Relaxed surfaces of SmSb3Se6 (P21/m)

Miller indices refer to the conventional cell with roughly a = 11.8 Å, b = 4.0 Å, c = 11.8 Å, beta = 90.5°. A slab's termination, or an adsorbate's site, needn't be the most stable one. Unless it was free, the lattice is the bulk crystal's, which may come from another functional.

A (100) slab (6 Sb, 12 Se and 2 Sm atoms), relaxed in r2SCAN+rVV10 with the first 6 atoms held:
20
Lattice="4.0005 0 0 0 11.5027 0 0 0 26.4197" pbc="T T F"
Se 3 6.431 11.65
Sb 3 11.026 12.075
Se 1 9.235 12.738
Se 3 3.788 13.426
Sm 1 5.872 14.095
Se 1 0.718 14.514
Se 3 2.278 7.685
Sb 1 0.634 8.474
Se 1 5.169 8.575
Se 3 9.934 9.64
Sb 3 4.043 9.921
Sb 1 7.996 10.424
Se 1 1.425 10.909
Se 3 7.609 15.294
Sb 3 2.227 15.508
Se 1 4.42 16.702
Sb 1 9.815 16.989
Sm 3 6.271 17.656
Se 3 11.23 18.011
Se 1 7.926 18.883

A (10-1) slab (12 Sb, 24 Se and 4 Sm atoms), relaxed in r2SCAN+rVV10:
40
Lattice="4.0005 0 0 0 16.1478 0 0 0 33.3889" pbc="T T F"
Se 1 5.141 7.895
Se 3 8.301 9.267
Sb 3 5.702 9.522
Se 3 11.535 9.684
Sb 1 13.328 10.12
Se 3 15.553 11.031
Sm 1 9.234 11.156
Sb 1 1.625 11.622
Se 1 6.542 12.024
Se 3 3.375 12.393
Se 1 12.769 12.659
Se 3 9.584 13.323
Sb 3 14.558 13.47
Se 1 0.597 14.008
Sm 3 6.779 14.03
Sb 3 2.655 15.026
Se 1 4.535 15.264
Sb 1 10.237 15.638
Se 1 13.522 15.957
Se 1 7.657 16.064
Se 3 0.309 17.325
Se 3 10.592 17.432
Sb 3 13.878 17.751
Se 3 3.432 18.125
Sb 1 5.311 18.363
Sm 1 1.188 19.359
Se 3 7.369 19.381
Sb 1 9.557 19.919
Se 1 14.53 20.066
Se 3 11.345 20.729
Se 1 4.592 20.996
Se 3 1.425 21.365
Sb 3 6.342 21.766
Sm 3 14.88 22.233
Se 1 8.561 22.358
Sb 3 10.786 23.269
Se 1 12.579 23.705
Sb 1 2.264 23.867
Se 1 15.813 24.122
Se 3 2.825 25.494

A (201) slab (12 Sb, 24 Se and 4 Sm atoms), relaxed in r2SCAN+rVV10 with the first 20 atoms held:
40
Lattice="4.0005 0 0 0 26.0716 0 0 0 25.4642" pbc="T T F"
Se 1 9.381 10.846
Sb 1 25.676 10.872
Sb 3 3.154 10.997
Se 3 6.386 11.126
Se 1 12.845 11.101
Sb 3 14.632 11.334
Se 1 17.061 11.336
Se 1 21.256 11.569
Sm 3 19.093 11.901
Se 1 1.613 12.595
Se 3 24.459 12.869
Sm 1 6.978 13.563
Se 3 4.816 13.896
Se 3 9.01 14.129
Sb 1 11.439 14.13
Se 1 19.686 14.338
Se 3 13.226 14.363
Sb 1 22.917 14.467
Sb 3 0.396 14.593
Se 3 16.691 14.618
Se 3 8.346 7.677
Se 3 15.076 8.665
Sm 1 17.156 8.657
Se 3 19.197 8.864
Sb 1 21.734 9.008
Se 3 23.495 9.005
Se 1 3.917 9.223
Sb 1 6.884 9.323
Sb 3 10.291 9.287
Se 3 0.925 9.496
Se 1 25.147 15.969
Sb 3 19.188 16.142
Sb 1 15.78 16.177
Se 3 22.155 16.241
Se 1 2.576 16.459
Sb 3 4.337 16.456
Se 1 6.874 16.601
Sm 3 8.916 16.807
Se 1 10.996 16.799
Se 1 17.725 17.788

A (20-1) slab (12 Sb, 24 Se and 4 Sm atoms), relaxed in r2SCAN+rVV10 with the first 19 atoms held:
40
Lattice="4.0005 0 0 0 25.5017 0 0 0 28.6029" pbc="T T F"
Sb 1 22.237 12.587
Sb 1 1.265 12.683
Se 3 3.161 12.911
Se 3 24.437 12.884
Se 1 13.953 12.984
Se 3 20.343 13.046
Sm 3 6.773 13.24
Se 3 17.181 13.419
Sb 1 10.679 13.643
Sb 3 14.823 14.563
Se 1 8.321 14.787
Sm 1 18.729 14.966
Se 1 5.159 15.16
Se 3 11.549 15.222
Se 1 1.065 15.322
Se 1 22.341 15.295
Sb 3 24.236 15.523
Sb 3 3.265 15.619
Se 1 16.259 16.521
Se 1 3.928 7.189
Se 3 7.253 8
Sb 3 4.718 8.711
Sm 1 8.067 9.915
Se 1 5.777 11.374
Se 3 9.244 11.59
Se 3 19.57 16.853
Sb 1 11.316 17.928
Sb 1 6.52 18.005
Se 3 9.141 18.097
Se 3 13.337 18.081
Se 3 4.776 18.435
Sm 3 17.191 18.44
Sb 1 21.061 18.822
Se 1 18.737 19.951
Se 3 22.156 20.159
Se 1 7.044 20.644
Se 1 11.244 20.56
Sb 3 13.67 20.638
Se 1 15.522 20.56
Sb 3 8.984 20.667
